Relaxed structures: amorphous Ti82Bi13Nb5 oxide

A learned potential made each cell by melting and quenching, and DFT then relaxed it at 0 K.

A cell of the glass, with its volume free (Bi4Nb2O67Ti28), relaxed in r2SCAN+rVV10:
101
Lattice="10.5393 0 0 0 10.5393 0 0 0 10.5393" pbc="T T T"
Ti 4.548 4.574 0.085
O 4.208 2.748 0.433
O 6.339 4.213 0.454
O 2.894 8.679 0.463
O 1.697 1.88 0.734
O 9.257 0.256 0.789
O 1.159 4.78 0.753
O 8.752 7.454 0.842
Nb 2.481 0.068 1.072
Ti 4.199 7.524 1.221
Ti 10.314 9.01 1.202
Ti 10.332 6.032 1.32
Ti 5.75 1.895 1.372
O 8.653 4.93 1.443
O 5.798 8.341 1.372
O 3.978 5.618 1.613
O 7.666 2.438 1.802
Ti 0.721 3.141 1.889
O 4.078 0.546 2.002
O 0.513 7.482 2.064
Ti 7.412 7.577 2.246
O 1.164 10.014 2.22
O 6.531 0.395 2.308
Ti 8.546 0.837 2.438
O 6.497 5.983 2.44
Ti 7.25 4.22 2.455
O 8.774 9.316 2.529
O 10.134 1.995 2.66
O 5.588 3.285 2.836
O 0.009 4.823 2.847
O 3.795 8.367 2.996
O 2.122 3.428 3.066
Ti 5.283 9.819 3.179
O 8.672 6.996 3.508
Bi 4.539 5.038 3.743
O 6.585 8.583 3.885
O 8.076 4.219 4.104
O 2.435 6.178 4.131
Ti 1.143 4.911 4.228
O 8.407 0.468 4.278
O 0.009 8.884 4.479
Ti 8.813 9.022 4.476
O 4.958 0.2 4.645
Bi 2.542 1.802 4.611
Ti 2.785 8.059 4.648
Ti 8.608 5.846 5.042
O 6.235 5.951 5.007
O 2.429 9.815 5.132
O 4.059 3.295 5.241
Bi 7.465 2.299 5.398
O 1.239 3.445 5.39
O 10.459 5.738 5.389
O 4.34 8.094 5.615
Ti 6.267 7.581 5.704
O 8.136 7.622 5.75
O 0.774 0.992 5.94
O 1.573 7.692 6.086
Ti 0.709 9.672 6.084
O 9.271 9.773 6.398
O 9.252 2.656 6.472
O 8.145 5.204 6.704
O 6.411 9.245 6.826
Bi 4.411 10.035 6.788
Ti 0.419 2.612 6.869
O 6.029 3.569 6.86
O 3.259 5.418 6.924
Nb 4.024 3.692 7.139
O 2.676 2.315 7.214
Ti 0.858 6.349 7.162
O 6.907 1.043 7.275
O 5.771 6.742 7.44
Ti 8.008 9.981 7.641
O 0.57 4.483 7.735
Ti 6.778 5.166 7.82
O 9.95 7.126 7.757
O 1.232 9.585 7.846
Ti 4.003 6.684 8.271
O 3.702 8.506 8.297
O 4.611 2.181 8.465
O 9.048 0.741 8.676
Ti 6.446 2.125 8.657
O 4.99 4.726 8.712
O 1.956 6.822 8.666
O 0.915 2.172 8.81
O 7.669 3.483 8.783
O 8.081 8.764 8.974
Ti 1.871 8.677 9.242
Ti 2.904 2.07 9.34
O 2.699 4.006 9.409
O 7.593 5.961 9.355
Ti 9.035 7.303 9.373
Ti 0.777 4.098 9.543
O 3.116 0.319 9.705
Ti 10.161 1.114 9.946
O 9.889 5.461 9.883
O 4.367 6.615 10.065
O 0.179 7.92 10.127
Ti 8.313 4.401 10.246
O 6.393 1.33 10.258
O 0.815 10.127 10.318
O 9.869 3.022 10.485

A cell of the glass, with its volume free (Bi5NbO66Ti28), relaxed in r2SCAN+rVV10:
100
Lattice="10.5103 0 0 0 10.5103 0 0 0 10.5103" pbc="T T T"
O 6.854 7.952 0.101
Ti 0.718 0.786 0.543
O 7.338 5.45 0.549
O 2.083 5.149 0.598
O 7.593 0.91 0.882
O 3.83 9.479 0.903
O 0.354 7.821 1.095
Ti 5.178 8.12 1.119
Ti 2.218 3.463 1.152
Bi 5.116 1.255 1.309
O 8.902 3.321 1.387
Ti 2.146 8.484 1.43
Bi 8.288 9.297 1.386
O 3.578 7.127 1.544
Ti 8.834 5.087 1.585
O 1.566 10.239 1.856
O 10.029 0.966 2.137
O 6.118 9.407 2.08
O 3.537 2.562 2.327
Ti 8.323 1.826 2.474
O 6.516 2.613 2.486
O 1.042 3.01 2.508
O 5.733 6.933 2.644
O 8.525 7.148 2.556
O 10.344 5.413 2.805
Ti 10.449 7.312 3.195
O 1.826 7.892 3.196
O 7.788 0.154 3.296
O 7.555 4.919 3.322
O 9.967 9.151 3.418
O 4.972 0.792 3.465
O 2.478 5.086 3.568
Nb 0.589 0.095 3.742
Ti 7.085 6.694 3.717
Ti 1.002 4.248 3.83
Bi 3.672 6.899 3.993
O 2.434 0.478 4.124
Ti 6.649 3.513 4.087
Ti 6.24 10.114 4.077
Ti 3.662 2.113 4.166
O 8.258 2.449 4.285
O 4.866 3.427 4.586
O 7.129 8.411 4.607
O 4.313 9.005 4.697
O 10.433 1.372 4.934
O 10.423 7.065 4.957
O 2.154 2.888 5.092
O 5.966 6.193 5.422
O 1.15 9.424 5.49
O 6.684 0.713 5.568
O 0.322 4.462 5.612
Ti 3.061 9.894 5.64
O 4.139 0.92 5.9
O 7.132 3.658 6.019
O 8.303 6.126 6.053
O 2.348 7.066 6.057
Ti 8.129 1.855 6.214
Ti 0.744 2.438 6.36
Ti 0.745 7.839 6.429
Ti 7.422 7.922 6.382
Bi 2.973 4.93 6.726
O 9.004 8.577 6.766
Ti 9.567 5.052 6.893
Ti 6.626 5.184 6.87
O 9.5 3.045 7.042
O 6.166 9.266 7.055
O 9.126 0.611 7.222
Ti 5.426 0.684 7.243
O 1.518 1.12 7.317
O 3.269 9.408 7.465
O 6.837 1.791 7.724
O 5.092 4.588 7.684
O 1.695 3.507 7.813
O 0.072 6.236 7.799
O 4.147 2.089 8.109
O 6.841 7.087 8.088
O 0.586 8.693 8.21
O 8.056 4.905 8.298
Ti 9.436 9.678 8.299
O 2.751 5.9 8.559
Ti 2.403 2.003 8.738
Ti 6.249 8.823 8.913
O 7.701 9.994 9.13
O 5.078 10.332 9.064
Ti 4.922 3.581 9.333
Ti 3.326 9.376 9.253
O 9.129 7.945 9.482
Bi 8.158 1.943 9.566
Ti 7.973 6.295 9.641
O 4.62 7.888 9.65
Ti 0.275 7.246 9.698
O 2.253 0.322 9.782
O 10.028 0.106 9.95
O 2.146 7.961 10.027
O 6.253 2.782 10.148
Ti 3.355 6.194 10.183
O 3.482 2.846 10.294
O 4.803 5.155 10.287
O 1.066 2.471 10.425
O 9.695 5.759 10.431

A cell of the glass, with its volume free (Bi4Nb2O65Ti27), relaxed in r2SCAN+rVV10:
98
Lattice="10.5834 0 0 0 10.5834 0 0 0 10.5834" pbc="T T T"
Ti 1.677 5.161 0.081
O 2.356 6.841 0.402
O 7.627 1.573 0.506
Ti 9.24 2.702 0.637
O 0.308 3.914 0.618
O 4.861 3.873 0.614
Ti 9.376 5.751 0.671
O 8.631 7.482 0.881
Ti 5.206 9.029 0.898
O 2.472 0.001 1.078
O 0.262 1.557 1.148
Ti 1.782 8.726 1.075
O 5.452 0.387 1.173
O 6.147 7.519 1.436
O 8.559 4.232 1.517
O 2.346 4.678 1.872
O 10.476 6.288 2.018
O 0.167 9.564 1.951
Ti 1.406 2.938 2.092
Ti 7.034 1.109 2.301
Ti 4.7 3.799 2.407
Ti 3.871 0.447 2.477
O 4.292 9.122 2.475
O 8.189 10.274 2.481
O 8.857 2.038 2.586
O 3.337 2.337 2.597
Ti 10.145 0.5 2.723
O 6.256 2.917 2.723
O 1.829 7.743 2.78
O 4.871 5.534 2.96
Bi 9.038 8.255 3.059
O 0.413 4.001 3.23
Ti 1.231 5.798 3.209
Ti 6.213 6.855 3.248
O 7.733 5.99 3.319
O 0.928 1.62 3.496
O 5.485 0.686 3.606
Bi 8.754 3.98 3.73
O 2.755 10.505 3.849
O 6.955 8.396 4.077
O 2.661 5.982 4.403
Bi 3.187 8.393 4.379
O 10.048 10.227 4.395
O 10.553 6.013 4.63
O 4.723 3.675 4.661
Ti 5.54 2.062 4.872
O 7.427 2.135 4.882
Ti 2.063 1.343 5.029
Ti 4.201 5.382 5.125
O 5.359 6.791 5.117
O 1.899 3.135 5.596
O 3.862 1.341 5.656
O 9.134 8.18 5.724
O 1.495 8.307 5.782
Ti 0.05 7.179 5.992
Ti 9.915 10.214 6.192
O 1.322 0.301 6.254
Bi 6.992 8.201 6.303
O 8.012 10.334 6.31
O 9.739 1.473 6.657
Ti 7.774 1.554 6.66
O 3.691 9.653 6.672
O 5.878 1.812 6.758
O 3.498 5.249 6.779
O 8.359 3.453 7.137
Ti 2.314 3.885 7.147
O 7.37 6.04 7.076
Ti 2.095 9.339 7.472
Nb 4.324 0.749 7.569
O 10.461 6.51 7.611
O 0.088 9.185 7.685
O 3.381 2.644 7.918
O 0.688 3.833 8.032
Ti 9.95 2.645 8.201
O 5.682 10.235 8.169
Nb 7.461 4.71 8.296
O 2.61 7.739 8.258
O 7.799 1.234 8.56
O 5.733 4.134 8.594
O 2.617 0.171 8.707
O 8.461 8.106 8.819
Ti 10.239 7.805 8.951
O 0.097 1.402 9.278
O 5.011 1.632 9.424
O 3.061 5.02 9.417
O 5.497 7.12 9.418
Ti 3.658 7.036 9.525
Ti 4.319 3.375 9.564
O 8.87 3.496 9.56
Ti 6.592 0.61 9.698
O 7.849 5.748 9.888
O 0.095 6.122 9.984
Ti 7.237 7.567 10.146
Ti 1.686 1.023 10.202
O 0.767 8.789 10.182
O 6.781 9.41 10.356
O 2.502 2.545 10.514
O 3.71 8.695 10.521

A cell of the glass, with its volume free (Bi4Nb2O65Ti27), relaxed in r2SCAN+rVV10:
98
Lattice="10.4784 0 0 0 10.4784 0 0 0 10.4784" pbc="T T T"
O 8.704 4.127 0.083
Ti 8.846 9.67 0.094
O 5.94 8.97 0.548
O 5.249 1.117 0.749
Nb 8.952 6.168 0.728
O 6.29 3.764 0.797
O 0.21 9.755 0.759
O 10.371 1.897 0.924
O 4.049 5.185 1.095
Ti 2.101 5.515 1.115
O 3.335 10.087 1.051
O 8.589 7.96 1.215
O 10.442 5.16 1.529
O 1.538 7.173 1.728
O 8.071 10.302 1.719
O 3.425 2.705 1.814
Ti 5.012 3.769 2.019
O 6.032 7.056 2.126
Ti 6.78 8.88 2.165
Nb 3.986 0.883 2.292
Ti 0.305 0.345 2.388
O 8.158 5.568 2.476
O 1.869 1.194 2.633
Bi 7.708 1.991 2.641
O 2.294 4.784 2.793
O 5.576 2.161 3.011
O 5.493 9.956 2.984
O 0.233 3.394 3.252
O 0.756 9.337 3.335
Ti 2.007 3.069 3.352
Ti 1.509 7.715 3.427
O 5.525 4.767 3.501
Ti 9.693 4.864 3.461
Ti 6.674 6.245 3.616
O 9.642 0.968 3.731
O 3.327 7.929 3.723
O 7.425 8.083 3.979
O 0.24 6.326 4.12
O 8.371 3.574 4.164
O 3.738 0.734 4.252
O 3.656 3.262 4.497
O 7.246 0.796 4.552
Ti 5.444 0.189 4.837
O 8.17 5.844 5.001
O 1.519 2.322 5.171
O 5.38 6.459 5.191
Ti 8.937 0.598 5.399
Ti 4.585 4.619 5.363
Ti 3.853 7.497 5.386
O 2.972 5.746 5.497
Ti 8.49 7.654 5.492
O 9.543 9.252 5.476
O 1.582 7.93 5.579
O 5 9.143 5.737
O 6.284 3.947 5.938
Ti 3.21 2.014 5.951
Ti 7.999 4.098 5.969
O 0.086 4.37 6.03
Ti 1.044 5.985 6.067
O 4.848 1.034 6.428
Ti 0.855 9.445 6.42
O 8.824 2.383 6.464
O 2.48 10.408 6.517
O 0.027 0.731 6.582
O 9.846 6.899 6.733
Ti 0.42 2.649 6.753
O 3.96 3.572 6.866
O 7.826 0.153 7.024
O 7.483 7.768 6.978
O 3.591 7.863 7.287
Ti 4.061 9.921 7.415
O 2.029 2.333 7.613
O 1.614 6.049 7.74
O 8.129 4.968 7.783
O 0.841 8.901 8.146
Ti 7.235 9.341 8.176
Ti 8.559 1.454 8.31
Ti 8.795 6.639 8.252
O 5.475 9.215 8.518
O 10.123 2.724 8.65
Ti 2.282 7.576 8.56
O 7.206 2.572 8.749
O 4.147 0.985 8.817
Bi 3.696 3.2 8.988
O 5.366 4.82 9.016
O 8.507 8.403 9.149
O 9.734 0.271 9.203
O 3.084 9.324 9.157
O 7.462 0.159 9.536
Ti 7.053 4.208 9.486
O 10.025 6.378 9.601
Bi 1.38 0.275 9.65
O 7.421 6.16 9.955
O 2.824 6.701 10.018
Ti 4.738 10.226 10.206
Ti 10.398 3.387 10.441
O 1.646 4.099 10.357
Bi 5.106 6.659 10.397

A cell of the glass, with its volume free (Bi5NbO66Ti28), relaxed in r2SCAN+rVV10:
100
Lattice="10.6041 0 0 0 10.6041 0 0 0 10.6041" pbc="T T T"
O 2.168 3.846 0.119
Ti 0.597 4.83 0.129
O 6.197 5.716 0.082
O 9.705 3.761 0.486
Ti 1.394 7.676 0.48
Ti 9.633 10.312 0.606
O 6.037 0.837 0.742
O 8.695 1.374 0.746
O 10.385 8.46 0.807
Ti 3.59 3.411 1.084
O 3.134 1.416 1.29
O 0.562 6.014 1.449
O 4.288 5.113 1.617
O 4.227 9.703 1.574
Ti 6.224 5.369 1.95
O 2.571 7.549 1.929
Ti 8.948 2.967 2.038
O 7.449 4.066 1.95
O 8.929 9.781 2.263
Ti 5.159 0.56 2.381
O 0.285 2.137 2.362
O 7.001 7.045 2.399
O 1.551 9.937 2.439
Ti 1.826 1.053 2.635
Bi 9.527 7.551 2.679
O 5.057 2.418 2.76
O 2.361 3.783 2.778
Ti 3.136 8.969 2.966
O 8.095 1.725 3.176
O 6.355 10.099 3.352
O 9.639 4.152 3.55
O 4.653 7.788 3.476
Bi 3.417 5.688 3.631
O 3.618 0.228 3.704
O 5.547 4.998 3.733
Ti 6.387 8.241 3.7
Ti 8.453 0.144 3.924
Nb 0.832 3.457 3.883
O 0.512 7.819 4.011
O 10.229 0.259 4.247
Ti 5.615 3.18 4.336
O 1.736 1.777 4.426
O 8.238 8.631 4.365
O 2.883 8.432 4.961
O 7.294 3.539 5.22
O 1.465 4.617 5.208
O 4.078 3.445 5.31
O 5.807 1.551 5.386
O 8.569 6.085 5.41
O 6.265 7.698 5.548
O 10.299 2.834 5.56
Ti 8.896 4.29 5.632
Ti 1.012 8.45 5.586
O 8.4 0.847 5.808
Bi 3.387 0.938 5.832
O 4.201 6.028 5.883
Ti 10.591 0.851 5.95
Ti 8.117 7.778 6.045
O 1.501 10.26 6.034
Ti 4.274 7.893 6.102
O 9.896 9.052 6.255
O 4.919 9.756 6.529
Ti 7.117 1.927 6.609
O 1.145 7.039 6.726
Ti 0.977 3.759 6.948
Ti 4.195 4.516 6.94
O 1.426 1.911 7.006
O 10.128 4.939 7.194
O 7.614 9.266 7.244
O 8.469 3.146 7.286
O 5.626 3.348 7.57
O 2.555 4.276 7.629
O 3.614 7.861 7.72
O 8.936 7.34 7.828
O 10.161 0.533 7.888
Ti 9.395 9.422 8.04
Ti 5.952 9.714 7.994
O 6.697 0.872 8.225
Ti 0.199 6.782 8.228
O 4.739 5.424 8.531
O 7.563 5.2 8.636
O 6.155 7.902 8.796
Ti 0.943 1.443 8.928
O 0.268 3.19 8.854
Ti 8.992 3.978 8.893
O 0.156 8.539 8.872
O 2.698 1.058 9.139
Ti 5.96 4.147 9.252
O 9.863 5.626 9.548
O 4.796 9.957 9.462
Bi 4.262 7.2 9.634
O 7.521 2.939 9.683
O 1.565 6.417 9.674
Bi 7.821 6.982 9.807
O 8.417 10.007 9.805
Ti 7.305 1.137 10.143
O 2.419 9.022 10.31
O 4.892 3.236 10.425
Ti 3.405 10.526 10.419
O 0.477 0.573 10.506

A cell of the glass, with its volume free (Bi4Nb2O65Ti27), relaxed in r2SCAN+rVV10:
98
Lattice="10.5847 0 0 0 10.5847 0 0 0 10.5847" pbc="T T T"
Ti 4.118 3.513 0.127
Ti 9.712 9.424 0.126
O 3.146 7.168 0.507
Bi 10.142 3.002 0.689
O 0.267 7.466 0.845
O 7.912 8.927 0.802
O 2.726 2.627 0.935
O 5.496 7.502 0.947
O 5.422 2.534 1.103
O 1.011 4.452 1.353
O 4.122 4.729 1.488
O 6.863 4.664 1.466
Ti 3.854 1.105 1.724
Ti 7.05 7.877 1.91
O 10.337 9.681 1.893
O 5.428 0.196 2.138
Ti 4.053 6.849 2.205
O 2.624 0.028 2.446
Ti 2.352 4.03 2.382
O 8.512 6.784 2.404
O 0.081 1.745 2.621
O 8.238 0.582 2.662
O 9.333 3.827 2.705
Nb 5.642 3.79 2.775
Ti 10.281 7.866 2.808
O 3.845 2.565 3.026
O 2.618 5.826 3.046
O 5.474 6.072 3.176
O 3.827 8.238 3.237
Ti 9.968 0.167 3.365
Ti 6.682 0.319 3.422
O 1.374 8.195 3.408
O 6.804 8.893 3.391
Ti 8.709 5.331 3.586
O 6.45 2.271 3.715
O 10.527 6.333 3.92
O 1.508 3.528 4.02
Ti 2.696 9.621 3.996
Ti 10.342 2.97 4.127
O 9.328 8.982 4.051
O 7.111 4.58 4.192
O 4.758 4.077 4.56
Ti 1.981 6.728 4.604
O 1.056 10.572 4.651
O 3.997 10.566 4.881
O 9.618 1.413 4.977
Ti 5.312 6.038 5.112
O 8.311 6.665 5.118
O 9.644 4.411 5.158
Ti 7.624 8.39 5.23
Bi 3.328 2.395 5.255
O 3.625 6.21 5.412
O 7.127 10.51 5.365
O 5.91 7.73 5.481
Ti 6.432 3.336 5.614
O 2.403 8.345 5.637
Ti 9.896 6.13 6.036
O 5.38 1.941 6.165
O 1.182 6.117 6.212
Ti 0.452 0.622 6.335
O 10.268 8.061 6.391
O 7.896 2.824 6.507
O 1.108 2.275 6.608
Ti 8.032 1.021 6.692
O 5.84 4.864 6.667
Bi 5.145 10.294 6.755
O 3.184 3.872 6.97
O 7.732 8.553 7.049
Ti 1.266 8.119 7.082
O 9.545 0.423 7.373
O 1.375 9.974 7.47
O 3.528 0.841 7.738
O 9.131 5.988 7.726
Ti 4.495 4.76 8.038
O 6.868 0.73 8.084
Ti 1.73 3.339 8.159
O 4.342 6.487 8.506
O 0.449 4.451 8.7
Ti 7.588 7.808 8.704
O 1.136 7.093 8.813
Nb 2.503 0.246 9.159
Ti 10.102 5.997 9.235
O 6.054 8.777 9.193
O 3.243 8.869 9.206
O 1.436 1.83 9.251
O 3.055 4.136 9.317
O 5.555 3.983 9.395
O 7.017 6.228 9.392
O 9.276 8.019 9.407
Ti 4.625 7.762 9.77
O 9.113 0.417 10.231
O 7.903 2.833 10.161
O 1.022 9.705 10.153
Bi 7.002 0.888 10.271
Ti 7.281 4.57 10.305
O 3.811 0.624 10.448
Ti 1.656 7.939 10.368
O 9.167 5.05 10.498
